Relaxed crystal structures

Li2Mn3NbO8 (C2/m), relaxed in r2SCAN+U:
{"group": "C2/m", "cell": {"a": 10.022, "b": 6.113, "c": 6.145, "beta": 125.54}, "sites": [["Li", "4i", 0.3771, 0, 0.6121], ["Mn", "2a", 0, 0, 0], ["Mn", "4e", 0.25, 0.25, 0], ["Nb", "2c", 0, 0, 0.5], ["O", "4i", 0.232, 0, 0.1895], ["O", "4i", 0.2363, 0, 0.7291], ["O", "8j", 0.0156, 0.2273, 0.7552]]}

BaMnTc2O6 (R3), relaxed in r2SCAN+U:
{"group": "R3", "cell": {"a": 5.522, "c": 13.927}, "sites": [["Tc", "3a", 0, 0, 0], ["Tc", "3a", 0, 0, 0.5017], ["Mn", "3a", 0, 0, 0.2831], ["Ba", "3a", 0, 0, 0.754], ["O", "9b", 0.1322, 0.3437, 0.0773], ["O", "9b", 0.6708, 0.9391, 0.5835]]}

MnFe2TcO6 (R32), relaxed in r2SCAN+U:
{"group": "R32", "cell": {"a": 5.149, "c": 27.854}, "sites": [["Tc", "6c", 0, 0, 0.0515], ["Fe", "6c", 0, 0, 0.1962], ["Mn", "6c", 0, 0, 0.3022], ["Fe", "6c", 0, 0, 0.4489], ["O", "9d", 0.7153, 0, 0], ["O", "9e", 0.6926, 0, 0.5], ["O", "18f", 0.3125, 0.9956, 0.7523]]}
